Relaxed point defects in KTlTiO3 (Pbcm)

Each is one defect in a periodic cell, named by the atoms that it adds and removes. Nearby atoms may have rearranged, and its site needn't be the most stable one. Unless it was free, the lattice is the bulk crystal's, which may come from another functional.

One interstitial K atom (K17O48Ti16Tl16, charge +1), loosely relaxed in r2SCAN:
97
Lattice="10.2013 -7.0528 0 -10.2013 -7.0528 0 0 -7.0528 -10.9633" pbc="T T T"
O 1.386 -19.7 -10.959
O -1.31 -15.82 -10.956
O 6.352 -15.822 -10.951
O -1.304 -8.751 -10.954
Tl 0.794 -14.535 -9.868
K 5.989 -11.265 -9.774
Tl -0.86 -11.153 -9.793
O 2.433 -17.117 -9.702
Ti -2.58 -15.264 -9.575
K -5.934 -14.816 -9.643
O 7.621 -13.461 -9.588
Ti -7.602 -11.849 -9.637
Ti 2.692 -11.754 -9.584
Ti -2.603 -8.183 -9.575
K 4.147 -14.897 -9.517
O -2.721 -13.507 -9.509
K -4.197 -11.248 -9.5
O 2.824 -10.005 -9.527
Tl 0.941 -7.886 -9.433
Tl -0.95 -18.5 -9.294
O -8.891 -12.435 -8.255
O 1.422 -12.423 -8.253
O 3.946 -12.372 -8.252
O -3.774 -15.988 -8.227
O -1.254 -15.696 -8.199
O -6.361 -12.327 -8.232
O -1.337 -8.86 -8.224
O -3.857 -8.705 -8.212
Tl 1.05 -16.762 -7.43
Tl -0.856 -13.14 -7.245
O 8.048 -11.196 -7.023
K 4.197 -9.925 -6.975
Ti -2.478 -16.497 -6.878
O 2.849 -14.791 -6.902
K -4.177 -13.482 -6.851
K 6.14 -13.245 -6.945
Ti 2.704 -13.027 -6.876
Ti -7.576 -12.944 -6.857
O 2.595 -7.666 -6.857
O -2.924 -11.069 -6.787
Tl 0.903 -9.816 -6.804
Ti -2.637 -9.339 -6.838
K -5.831 -9.959 -6.699
Tl -0.681 -6.419 -6.684
O -1.429 -15.708 -5.461
O 1.393 -12.662 -5.509
O -6.274 -12.495 -5.505
O 3.888 -12.341 -5.496
O 6.32 -9.315 -5.517
O -3.787 -8.564 -5.489
O 1.42 -5.138 -5.508
O -1.282 -8.863 -5.449
K 1.301 -15.341 -4.484
Tl -0.729 -4.143 -4.319
K 4.178 -7.922 -4.246
O -2.323 -6.312 -4.204
O -3.429 -13.867 -4.145
Tl -0.956 -13.333 -4.146
Ti 2.568 -11.925 -4.126
K 6.007 -11.524 -4.055
K -4.08 -11.255 -4.13
O -7.025 -10.071 -4.108
O 2.326 -10.15 -4.096
Ti 7.306 -8.5 -4.111
Ti -2.516 -8.068 -4.131
K -5.882 -7.686 -4.077
Ti 2.783 -4.73 -4.137
Tl -0.341 -10.532 -3.871
Tl 0.988 -7.602 -3.82
O 1.419 -12.819 -2.807
O -3.769 -8.558 -2.753
O 3.878 -5.518 -2.764
O 3.878 -12.313 -2.738
O 6.223 -9.215 -2.707
O 8.715 -8.721 -2.731
O -1.255 -8.622 -2.712
O 1.394 -5.055 -2.748
O -2.778 -11.023 -1.509
K -5.831 -9.987 -1.491
K 6.032 -6.391 -1.458
Tl -0.863 -6.077 -1.535
Ti 2.7 -13.081 -1.402
K 4.048 -9.854 -1.359
Ti -2.609 -9.275 -1.38
O 2.297 -7.607 -1.365
Ti 2.572 -5.839 -1.387
Tl 0.946 -2.589 -1.35
Ti 7.581 -9.427 -1.329
O -7.179 -7.751 -1.339
K -4.182 -6.273 -1.212
O -2.475 -4.132 -1.117
Tl -0.824 -13.27 -1.025
Tl 0.781 -9.934 -0.925
O -3.837 -8.763 -0.004
O 3.857 -5.39 -0.029
O -6.321 -5.234 -0.007
O 1.339 -5.077 -0.038

One interstitial K atom (K17O48Ti16Tl16, charge +2, atomic moments summing to 0.8 μB), loosely relaxed in r2SCAN:
97
Lattice="10.2013 -7.0528 0 -10.2013 -7.0528 0 0 -7.0528 -10.9633" pbc="T T T"
O -1.319 -15.865 -10.952
O -3.84 -15.805 -10.952
O 6.373 -15.831 -10.941
O -1.284 -8.716 -10.943
Tl 0.81 -14.569 -9.897
K 5.98 -11.268 -9.783
Tl -0.848 -11.142 -9.829
O 2.413 -17.144 -9.708
Ti -2.568 -15.264 -9.572
K -5.932 -14.826 -9.632
Ti -7.614 -11.872 -9.634
Ti 2.696 -11.782 -9.588
Ti -2.594 -8.176 -9.558
K 4.154 -14.913 -9.501
O -2.719 -13.508 -9.526
O 7.616 -13.458 -9.534
K -4.199 -11.248 -9.481
O 2.846 -10.036 -9.529
Tl 0.942 -7.891 -9.491
Tl -0.939 -18.505 -9.308
O -8.892 -12.49 -8.257
O 1.413 -12.462 -8.255
O -3.734 -16.009 -8.214
O -1.226 -15.64 -8.19
O 3.937 -12.39 -8.24
O -6.368 -12.332 -8.234
O -1.34 -8.885 -8.213
O -3.857 -8.703 -8.209
Tl 1.066 -16.762 -7.419
Tl -0.902 -13.134 -7.33
K 6.145 -13.225 -6.961
K 4.252 -9.937 -7.001
Ti -2.435 -16.444 -6.856
O 2.885 -14.804 -6.914
Ti 2.682 -13.053 -6.888
Ti -7.567 -12.963 -6.851
O 8.128 -11.136 -6.944
Tl 0.937 -9.79 -6.878
K -4.187 -13.48 -6.84
O -2.999 -11.055 -6.78
Ti -2.647 -9.345 -6.844
O 2.641 -7.685 -6.82
K -5.823 -9.967 -6.693
Tl -0.672 -6.416 -6.727
O -1.391 -15.563 -5.454
O 1.343 -12.8 -5.492
O -6.272 -12.492 -5.501
O 3.811 -12.279 -5.488
O 6.374 -9.259 -5.492
O -3.757 -8.492 -5.492
O 1.421 -5.163 -5.505
O -1.272 -8.952 -5.418
K 1.242 -15.377 -4.44
Tl -0.723 -4.158 -4.357
Tl -0.922 -13.243 -4.266
K 4.201 -7.903 -4.234
O -2.265 -6.314 -4.16
O -3.338 -13.773 -4.116
Ti 2.481 -11.978 -4.129
K -4.109 -11.224 -4.114
O 2.001 -10.224 -4.106
O -7.013 -10.073 -4.094
Ti 7.368 -8.429 -4.085
Ti -2.518 -8.065 -4.12
K -5.881 -7.679 -4.069
Ti 2.788 -4.731 -4.133
K 6.002 -11.497 -4.038
Tl -0.395 -10.495 -3.905
Tl 0.97 -7.552 -3.854
O 1.376 -12.965 -2.841
O 3.877 -5.525 -2.763
O 3.793 -12.245 -2.745
O 6.26 -9.163 -2.704
O -1.231 -8.74 -2.729
O 8.751 -8.63 -2.712
O -3.744 -8.487 -2.732
O 1.391 -5.07 -2.749
O -2.884 -11.018 -1.485
K -5.827 -10 -1.469
Tl -0.862 -6.07 -1.539
Ti 2.676 -13.098 -1.395
Ti -2.631 -9.29 -1.355
O 2.313 -7.627 -1.393
K 6.015 -6.391 -1.443
Ti 2.576 -5.86 -1.39
Tl 0.973 -2.629 -1.357
K 4.091 -9.849 -1.311
Ti 7.61 -9.39 -1.321
O -7.134 -7.749 -1.325
K -4.19 -6.257 -1.181
O -2.431 -4.099 -1.153
Tl -0.851 -13.284 -1.093
Tl 0.803 -9.939 -0.951
O 1.366 -12.683 -0.006
O 3.855 -5.422 -0.023
O -6.34 -5.242 -0.012
O 1.34 -5.099 -0.043

One interstitial Ti atom (K16O48Ti17Tl16, charge +4), loosely relaxed in r2SCAN:
97
Lattice="10.2013 -7.0528 0 -10.2013 -7.0528 0 0 -7.0528 -10.9633" pbc="T T T"
O -3.832 -15.859 -10.954
O -6.345 -12.296 -10.936
O -1.306 -8.98 -10.945
Tl -0.825 -18.214 -9.665
K -6.024 -14.852 -9.652
Tl 0.842 -14.75 -9.686
O 7.685 -13.54 -9.679
O 2.51 -17.028 -9.64
Ti -2.589 -15.306 -9.588
Ti -7.636 -11.733 -9.576
Ti 2.563 -11.733 -9.616
K -4.165 -11.336 -9.631
K 6.037 -11.336 -9.561
O 2.507 -9.975 -9.562
Ti -2.593 -8.251 -9.6
K 4.177 -14.849 -9.534
O -2.51 -13.541 -9.516
Tl -0.824 -11.147 -9.498
Tl 0.838 -7.686 -9.502
O 3.859 -12.292 -8.255
O -1.301 -16.029 -8.241
O -3.824 -15.802 -8.212
O 1.327 -12.426 -8.21
O -8.926 -12.293 -8.211
O -6.394 -12.287 -8.219
O -3.833 -8.807 -8.233
O -1.302 -8.822 -8.197
Tl -1.029 -13.287 -7.22
Tl 0.929 -16.822 -7.093
K -4.279 -13.406 -6.967
Ti 2.668 -12.926 -6.954
K 4.286 -9.841 -6.957
Tl -0.98 -6.124 -7.02
Ti -2.6 -16.518 -6.872
O 2.942 -14.642 -6.897
Ti -7.615 -12.925 -6.859
O 7.265 -11.181 -6.925
Tl 0.964 -9.629 -6.921
Ti -2.625 -9.403 -6.865
O 2.593 -7.643 -6.945
K 5.89 -13.461 -6.784
O -2.645 -11.166 -6.834
K -5.959 -9.929 -6.81
O -6.331 -12.452 -5.471
O 3.73 -12.118 -5.516
O -3.901 -8.885 -5.492
O -1.379 -8.711 -5.453
O 6.524 -8.628 -5.455
O 1.352 -5.266 -5.472
O -1.241 -16.333 -5.435
O 1.2 -12.637 -5.414
Tl 1.038 -15.684 -4.098
O -1.722 -13.673 -4.113
Ti 0.041 -13.07 -4.112
Ti 2.6 -11.698 -4.114
K -4.081 -11.414 -4.109
K 5.966 -11.178 -4.109
Tl -0.744 -10.459 -4.122
O -7.407 -10.016 -4.114
O 2.334 -9.978 -4.119
Ti 7.852 -8.4 -4.111
Ti -2.812 -8.178 -4.11
K 4.219 -7.848 -4.113
K -5.992 -7.669 -4.114
Tl 0.822 -7.547 -4.093
O -3.121 -6.463 -4.111
Ti 2.661 -4.762 -4.113
Tl -0.93 -4.551 -4.101
O 1.196 -12.63 -2.81
O 8.956 -9.284 -2.788
O -1.38 -8.719 -2.772
O 6.522 -8.623 -2.768
O 3.866 -5.402 -2.754
O 1.349 -5.258 -2.752
O 3.726 -12.114 -2.709
O -3.903 -8.883 -2.73
O -2.654 -11.168 -1.39
K -5.96 -9.931 -1.413
Ti 7.595 -9.465 -1.35
Ti -2.626 -9.406 -1.359
K -4.317 -6.409 -1.442
Ti 2.58 -5.873 -1.368
Ti 2.664 -12.927 -1.274
K 4.273 -9.838 -1.262
Tl 0.948 -9.647 -1.296
O -7.263 -7.59 -1.335
O 2.576 -7.643 -1.292
K 5.915 -6.357 -1.257
O -2.946 -4.127 -1.304
Tl -0.994 -6.121 -1.172
Tl 0.928 -2.721 -1.114
Tl -1.04 -13.281 -1.006
O 1.325 -12.428 -0.014
O -1.301 -8.829 -0.025
O 6.371 -8.751 -0.011
O 1.271 -5.241 -0.013
O 3.803 -5.242 -0.007

One interstitial Ti atom (K16O48Ti17Tl16, charge +3, atomic moments summing to 0.8 μB), loosely relaxed in r2SCAN:
97
Lattice="10.2013 -7.0528 0 -10.2013 -7.0528 0 0 -7.0528 -10.9633" pbc="T T T"
O -3.805 -15.856 -10.962
O -6.317 -12.26 -10.953
O -1.348 -8.997 -10.944
Tl 0.916 -14.799 -9.785
Tl -0.827 -18.222 -9.701
K -5.98 -14.802 -9.726
O 7.689 -13.51 -9.703
O 2.622 -17.018 -9.627
Ti -2.576 -15.286 -9.583
Ti -7.609 -11.726 -9.587
Ti 2.586 -11.733 -9.609
K -4.158 -11.317 -9.634
K 6.034 -11.312 -9.565
O 2.624 -9.972 -9.583
Ti -2.587 -8.224 -9.613
K 4.224 -14.802 -9.463
O -2.485 -13.516 -9.512
Tl -0.816 -11.124 -9.43
Tl 0.91 -7.725 -9.391
O -1.338 -16.051 -8.242
O -3.852 -15.753 -8.227
O -6.399 -12.358 -8.224
O 1.354 -12.447 -8.216
O 3.882 -12.26 -8.24
O -8.932 -12.197 -8.221
O -3.808 -8.8 -8.228
O -1.276 -8.733 -8.203
Tl -0.938 -13.361 -7.222
Tl 0.915 -16.797 -7.127
O 7.173 -11.173 -6.964
K 4.194 -9.76 -7.049
O 2.325 -7.637 -6.974
Tl -0.993 -6.102 -7.032
Ti -2.662 -16.521 -6.877
K -4.195 -13.357 -6.948
Ti -7.65 -12.921 -6.857
Ti 2.692 -12.9 -6.929
Ti -2.585 -9.357 -6.857
O 3.085 -14.591 -6.845
O -2.524 -11.123 -6.838
K -5.952 -9.947 -6.807
Tl 0.859 -9.687 -6.787
K 5.869 -13.459 -6.749
O -6.315 -12.674 -5.488
O 3.685 -11.977 -5.511
O -3.87 -8.908 -5.486
O -1.354 -8.6 -5.473
O 6.465 -8.636 -5.465
O 1.421 -5.044 -5.509
O -1.309 -16.385 -5.443
O 1.218 -12.712 -5.413
O -1.728 -13.736 -4.114
Ti 0.093 -13.297 -4.114
Ti 2.5 -11.681 -4.114
K -4.188 -11.347 -4.109
K 5.935 -11.159 -4.115
Tl -0.895 -10.599 -4.114
O -6.896 -10.171 -4.115
O 2.033 -9.986 -4.114
Tl -9.144 -8.999 -4.089
Ti 7.81 -8.433 -4.113
Ti -2.783 -8.154 -4.114
K 4.157 -7.97 -4.118
K -6.018 -7.667 -4.118
Tl 0.757 -7.537 -4.063
O -3.186 -6.459 -4.119
Ti 2.784 -4.806 -4.115
Tl -0.903 -4.585 -4.08
O 1.217 -12.712 -2.814
O 8.887 -9.33 -2.778
O -1.356 -8.607 -2.755
O 6.464 -8.636 -2.762
O 3.684 -11.979 -2.717
O -3.872 -8.901 -2.741
O 3.881 -5.627 -2.743
O 1.42 -5.035 -2.721
K -4.34 -6.412 -1.489
O -2.54 -11.13 -1.413
K -5.954 -9.95 -1.419
Tl 0.842 -9.725 -1.401
Ti -2.587 -9.364 -1.374
O -7.12 -7.538 -1.385
Ti 2.541 -5.871 -1.374
Ti 2.69 -12.899 -1.298
Ti 7.532 -9.471 -1.347
O 2.299 -7.639 -1.275
K 5.998 -6.312 -1.279
O -3.035 -4.125 -1.271
K 4.182 -9.751 -1.184
Tl -1.02 -6.094 -1.107
Tl 0.921 -2.687 -1.058
Tl -0.948 -13.355 -1.007
O 1.354 -12.443 -0.009
O -1.272 -8.763 -0.022
O 6.338 -8.709 0
O 3.795 -5.323 -0.004
O 1.263 -5.148 -0.008

One interstitial Tl atom (K16O48Ti16Tl17, charge +3), loosely relaxed in r2SCAN:
97
Lattice="10.2013 -7.0528 0 -10.2013 -7.0528 0 0 -7.0528 -10.9633" pbc="T T T"
O -3.813 -15.776 -10.901
O -1.285 -15.818 -10.908
O 6.35 -15.743 -10.931
O 1.349 -12.322 -10.947
O 3.885 -12.284 -10.931
O -6.334 -12.169 -10.922
O -1.327 -8.912 -10.889
Tl 0.93 -7.468 -10.072
Tl -0.773 -18.164 -9.842
Tl 0.861 -14.798 -9.847
Tl -0.897 -11.464 -9.774
O 2.586 -9.946 -9.665
K 4.18 -14.812 -9.56
Ti 2.641 -11.724 -9.577
K -4.183 -11.264 -9.599
Ti -2.596 -8.279 -9.562
Ti -2.579 -15.259 -9.508
K -5.975 -14.802 -9.455
Ti -7.573 -11.679 -9.536
K 6.079 -11.303 -9.536
O 2.504 -16.976 -9.383
O -2.63 -13.498 -9.378
O 7.706 -13.547 -9.387
O -8.817 -12.579 -8.252
O -3.794 -15.916 -8.159
O 3.885 -12.285 -8.195
O -6.316 -12.188 -8.181
O 1.35 -12.24 -8.2
O -3.804 -8.886 -8.193
O -1.266 -8.818 -8.172
O -1.279 -15.867 -8.135
Tl -0.81 -6.567 -7.639
Tl 1.052 -9.703 -7.353
Tl 0.961 -16.695 -7.101
Tl -0.828 -13.271 -7.079
K -4.193 -13.303 -6.871
Ti -2.553 -16.384 -6.758
K 5.991 -13.412 -6.81
Ti -7.503 -12.947 -6.834
Ti 2.647 -12.835 -6.818
K -5.991 -9.804 -6.845
Ti -2.583 -9.399 -6.775
O 3.053 -7.605 -6.819
O 2.584 -14.605 -6.734
O -2.521 -11.154 -6.666
K 4.363 -9.899 -6.677
O 7.476 -11.107 -6.55
O 1.423 -12.119 -5.466
O -1.34 -8.685 -5.455
O 6.443 -8.55 -5.467
O -1.251 -15.84 -5.376
O 3.938 -12.368 -5.442
O -6.354 -12.146 -5.443
O -3.854 -8.839 -5.422
O 1.387 -5.621 -5.406
Tl -1.145 -5.22 -5.26
Tl -0.774 -11.164 -4.435
Tl 0.993 -8.015 -4.443
Tl 0.894 -14.318 -4.335
Ti 2.781 -11.696 -4.062
Ti -2.618 -8.208 -4.07
Ti 7.635 -8.071 -4.058
K -6.053 -7.833 -4.063
K 4.278 -7.643 -4.111
O -2.679 -6.391 -4.108
Ti 2.564 -4.784 -4.074
O -2.455 -13.373 -3.96
K -4.14 -11.286 -4.039
K 6.045 -11.161 -3.961
O -8.02 -10.048 -4.018
O 3.035 -9.967 -3.974
Tl -0.085 -3.166 -3.841
O 3.945 -12.422 -2.696
O 1.424 -12.245 -2.726
O -3.851 -8.764 -2.699
O -1.331 -8.719 -2.719
O 8.95 -8.746 -2.671
O 6.421 -8.63 -2.706
O 1.331 -5.501 -2.735
O 3.842 -5.208 -2.712
Tl -0.897 -13.074 -1.653
Tl -0.834 -6.185 -1.682
Tl 0.931 -9.681 -1.624
K 4.285 -9.817 -1.397
Ti 2.667 -12.839 -1.323
K -5.913 -9.826 -1.256
Ti -2.584 -9.318 -1.312
Ti 7.594 -9.332 -1.313
K -4.182 -6.31 -1.27
K 5.997 -6.27 -1.305
Ti 2.64 -5.883 -1.322
O -2.787 -4.015 -1.349
O -2.639 -11.082 -1.242
O 2.756 -7.632 -1.187
O -7.551 -7.557 -1.129
Tl 1.038 -2.769 -0.982
O 1.344 -12.203 -0.002

One interstitial Tl atom (K16O48Ti16Tl17, charge +1), loosely relaxed in r2SCAN:
97
Lattice="10.2013 -7.0528 0 -10.2013 -7.0528 0 0 -7.0528 -10.9633" pbc="T T T"
O -3.818 -15.827 -10.961
O 1.401 -19.54 -10.948
O 3.92 -12.398 -10.935
Tl -0.603 -17.906 -10.197
K -5.96 -14.794 -9.692
O 7.3 -13.595 -9.719
K -4.204 -11.331 -9.66
Ti -2.669 -8.306 -9.655
O 2.643 -17.076 -9.623
Tl 0.918 -14.921 -9.574
K 4.232 -14.878 -9.637
Ti -7.551 -11.786 -9.607
Ti 2.659 -11.827 -9.609
Tl -0.864 -11.522 -9.601
O 2.777 -10.057 -9.644
Ti -2.619 -15.243 -9.546
K 6.006 -11.252 -9.517
O -2.616 -13.478 -9.404
Tl 1.066 -7.941 -8.957
O -1.44 -16.07 -8.234
O -3.94 -15.798 -8.232
O 3.819 -12.45 -8.214
O -8.812 -12.37 -8.232
O -6.293 -12.337 -8.232
O 1.289 -12.3 -8.209
O -3.824 -9.021 -8.236
O -1.348 -8.503 -8.246
Tl 9.024 -12.95 -8
K -4.13 -13.294 -6.89
Ti -7.557 -12.926 -6.862
K -6.081 -9.898 -6.858
K 4.09 -9.875 -6.911
Ti -2.506 -9.308 -6.868
O 2.603 -7.652 -6.904
Tl 0.724 -16.957 -6.794
Ti -2.793 -16.489 -6.842
O 2.604 -14.722 -6.798
K 5.803 -13.574 -6.804
Tl -0.859 -13.494 -6.788
Ti 2.553 -12.968 -6.843
O 7.07 -11.18 -6.791
O -1.945 -11.011 -6.849
Tl 0.605 -10.274 -6.734
O -1.538 -8.205 -5.574
O -6.277 -12.406 -5.48
O 1.224 -12.391 -5.458
O 3.758 -12.331 -5.486
O -3.868 -9.171 -5.49
O 6.247 -8.659 -5.523
O 1.396 -5.328 -5.49
O -1.46 -16.096 -5.433
Tl -1.529 -5.471 -5.116
Tl 0.805 -7.762 -4.635
O -2.486 -13.428 -4.388
Ti 7.568 -8.14 -4.179
Tl 0.879 -14.724 -4.085
Ti 2.57 -11.8 -4.073
K -4.21 -11.401 -4.072
K 5.85 -11.115 -4.123
Ti -2.847 -8.27 -4.125
K 4.114 -7.819 -4.091
O -3.444 -6.596 -4.115
Ti 2.691 -4.835 -4.09
O -7.524 -10.13 -4.004
O 2.585 -10.037 -3.993
K -6.05 -7.831 -4.042
Tl -0.913 -11.458 -3.846
Tl -0.147 -3.535 -3.361
O 6.314 -8.664 -2.793
O -1.46 -8.505 -2.777
O 1.442 -5.645 -2.778
O 1.306 -12.511 -2.744
O 3.833 -12.335 -2.747
O -3.929 -9.057 -2.731
O 8.82 -8.498 -2.713
O 3.942 -5.389 -2.695
Tl 1.021 -9.481 -1.828
O -2.636 -4.021 -1.682
K -4.17 -6.306 -1.466
Tl -0.764 -6.229 -1.478
Ti 2.65 -12.989 -1.35
K -5.973 -9.989 -1.357
K 4.239 -9.959 -1.372
Ti -2.586 -9.299 -1.382
Ti 7.546 -9.33 -1.448
O -7.394 -7.699 -1.38
Ti 2.689 -6.002 -1.351
O -2.379 -11.06 -1.284
K 6.101 -6.277 -1.29
O 2.783 -7.765 -1.241
Tl -0.76 -13.47 -1.102
Tl 1.073 -2.433 -0.722
O 6.294 -8.947 -0.039
O -1.296 -8.579 -0.024
O 1.387 -5.39 0
O -6.289 -5.301 -0.027
O -1.382 -1.767 -0.021

One interstitial Tl atom (K16O48Ti16Tl17, charge +2, atomic moments summing to 0.9 μB), loosely relaxed in r2SCAN:
97
Lattice="10.2013 -7.0528 0 -10.2013 -7.0528 0 0 -7.0528 -10.9633" pbc="T T T"
O 1.369 -12.35 -10.96
O -3.819 -15.752 -10.897
O -1.285 -15.774 -10.911
O 6.345 -15.829 -10.931
O 3.903 -12.271 -10.913
O -6.284 -12.208 -10.936
O -1.325 -8.853 -10.897
Tl -0.821 -18.178 -10.028
Tl 0.891 -7.339 -9.98
Tl 0.928 -14.872 -9.865
Tl -0.883 -11.458 -9.767
Ti 2.632 -11.74 -9.576
K -4.155 -11.278 -9.607
O 2.54 -9.956 -9.635
Ti -2.619 -8.279 -9.555
Ti -2.573 -15.245 -9.497
K -6 -14.804 -9.501
K 4.24 -14.779 -9.533
Ti -7.497 -11.652 -9.532
K 6.06 -11.254 -9.469
O 2.674 -16.953 -9.351
O 7.521 -13.554 -9.435
O -2.55 -13.477 -9.347
O -8.769 -12.429 -8.252
O -3.835 -15.839 -8.159
O -6.252 -12.259 -8.191
O 1.337 -12.298 -8.222
O 3.872 -12.27 -8.184
O -3.821 -8.932 -8.177
O -1.294 -8.742 -8.178
O -1.325 -15.949 -8.149
Tl -0.894 -6.363 -7.64
Tl 0.974 -9.67 -7.374
Tl 0.865 -16.85 -7.121
Tl -0.802 -13.335 -7.112
K -4.113 -13.27 -6.862
O 2.847 -7.644 -6.856
Ti -2.621 -16.402 -6.753
K 5.945 -13.457 -6.785
Ti -7.486 -12.943 -6.845
Ti 2.63 -12.827 -6.815
K -6.042 -9.827 -6.787
Ti -2.564 -9.375 -6.782
O 2.596 -14.592 -6.685
O -2.34 -11.132 -6.672
K 4.305 -9.863 -6.699
O 7.308 -11.11 -6.581
O 1.379 -12.148 -5.47
O -1.402 -8.494 -5.48
O 6.41 -8.542 -5.456
O 1.446 -5.453 -5.458
O -1.296 -15.957 -5.375
O -6.243 -12.307 -5.45
O 3.902 -12.315 -5.44
O -3.876 -8.959 -5.417
Tl -1.365 -5.185 -5.06
Tl 0.934 -7.851 -4.554
Tl 0.928 -14.431 -4.484
Tl -0.765 -11.146 -4.484
Ti 2.725 -11.709 -4.051
Ti -2.71 -8.214 -4.062
Ti 7.673 -8.101 -4.066
K -6.006 -7.787 -4.069
K 4.262 -7.703 -4.073
O -3.046 -6.447 -4.067
Ti 2.704 -4.812 -4.085
O -2.33 -13.393 -4.021
K -4.09 -11.347 -4.015
K 5.949 -11.087 -3.966
O -7.646 -10.071 -4.014
O 2.92 -9.971 -3.926
Tl 0.118 -3.217 -3.69
O 1.426 -5.517 -2.756
O 3.923 -12.409 -2.7
O 1.404 -12.311 -2.731
O -3.892 -8.882 -2.689
O 8.941 -8.7 -2.663
O -1.385 -8.604 -2.703
O 6.42 -8.63 -2.708
O 3.943 -5.314 -2.691
Tl -0.838 -13.196 -1.758
Tl 0.918 -9.664 -1.776
Tl -0.766 -6.174 -1.664
K 4.271 -9.822 -1.363
O -2.704 -4.026 -1.392
Ti 2.672 -12.843 -1.311
K -5.959 -9.849 -1.321
Ti -2.597 -9.3 -1.306
Ti 7.611 -9.331 -1.33
K -4.147 -6.297 -1.348
Ti 2.689 -5.908 -1.321
O -2.558 -11.066 -1.196
K 6.075 -6.265 -1.203
O 2.756 -7.658 -1.14
O -7.574 -7.559 -1.077
Tl 1.032 -2.675 -0.837
O 1.398 -12.125 -0.006

O in place of one K atom (K15O49Ti16Tl16, charge -1), loosely relaxed in r2SCAN:
96
Lattice="10.2013 -7.0528 0 -10.2013 -7.0528 0 0 -7.0528 -10.9633" pbc="T T T"
O 3.064 -17.081 -10.017
O 7.482 -13.555 -9.805
O -2.499 -13.513 -9.817
Ti -2.57 -15.28 -9.661
K -4.197 -11.308 -9.667
K 6.04 -11.296 -9.671
O 2.766 -9.979 -9.719
Ti -2.625 -8.258 -9.675
Ti -7.581 -11.888 -9.612
Ti 2.662 -11.737 -9.645
K -5.97 -14.827 -9.498
Tl 0.859 -7.95 -9.502
Tl 0.997 -14.722 -9.269
Tl -0.831 -11.306 -9.304
Tl -0.737 -18.274 -9.231
O 1.982 -17.191 -9.004
O -1.299 -15.853 -8.26
O -3.822 -15.748 -8.263
O -8.764 -12.75 -8.277
O -6.281 -12.27 -8.267
O -3.791 -8.859 -8.276
O -1.285 -8.734 -8.269
O 3.833 -12.306 -8.225
O 1.304 -12.184 -8.241
K -6.098 -9.623 -7.252
K 5.982 -13.45 -7.08
O -2.487 -11.182 -7.039
O 7.433 -11.128 -7.014
Ti -2.611 -16.426 -6.914
O 2.312 -14.6 -6.877
Ti -7.461 -12.955 -6.851
Ti 2.552 -12.835 -6.88
K 4.314 -9.947 -6.866
Ti -2.547 -9.412 -6.919
K -4.17 -13.339 -6.831
O 3.149 -7.598 -6.772
Tl -0.807 -13.3 -6.552
Tl 0.971 -9.63 -6.568
Tl -0.802 -6.306 -6.646
Tl 0.828 -16.823 -6.446
O -1.33 -15.88 -5.522
O 3.865 -12.475 -5.5
O -6.32 -12.069 -5.539
O 1.365 -12.018 -5.527
O -3.823 -8.877 -5.544
O -1.286 -8.823 -5.52
O 6.358 -8.828 -5.521
O 1.407 -5.526 -5.461
O -2.697 -13.513 -4.309
K 6.011 -11.297 -4.218
O 3.03 -9.958 -4.201
O -7.852 -9.91 -4.225
Ti -2.605 -8.262 -4.162
Ti 7.605 -8.216 -4.18
K -6.032 -7.824 -4.201
K 4.287 -7.635 -4.188
O -2.616 -6.498 -4.181
Ti 2.576 -4.621 -4.174
Ti 2.718 -11.676 -4.137
K -4.182 -11.27 -4.092
Tl -0.893 -4.363 -3.864
Tl 0.825 -14.735 -3.803
Tl -0.813 -11.341 -3.84
Tl 0.937 -7.755 -3.749
O 3.92 -12.375 -2.762
O -1.372 -8.947 -2.771
O -3.893 -8.765 -2.786
O 6.396 -8.819 -2.781
O 8.927 -8.723 -2.791
O 1.291 -5.257 -2.778
O 3.821 -5.09 -2.794
O 1.406 -12.07 -2.734
O -7.73 -7.614 -1.662
O 2.701 -7.545 -1.662
O -2.434 -4.139 -1.597
O -2.91 -11.198 -1.456
Ti 7.672 -9.418 -1.457
Ti 2.617 -12.911 -1.441
K 4.214 -9.756 -1.441
Ti -2.691 -9.452 -1.412
K -4.133 -6.318 -1.45
Ti 2.609 -5.799 -1.434
K -6.038 -9.782 -1.336
K 5.851 -6.489 -1.238
Tl 0.817 -2.786 -1.244
Tl 0.859 -9.749 -1.067
Tl -0.985 -13.233 -1.004
Tl -0.821 -6.293 -1.03
O 6.424 -9.002 -0.064
O 3.862 -5.216 -0.075
O -1.279 -1.7 -0.076
O 1.341 -12.346 -0.022
O -1.374 -9.035 -0.005
O -3.882 -8.76 -0.034
O -6.342 -5.498 -0.009
O 1.341 -5.29 -0.027
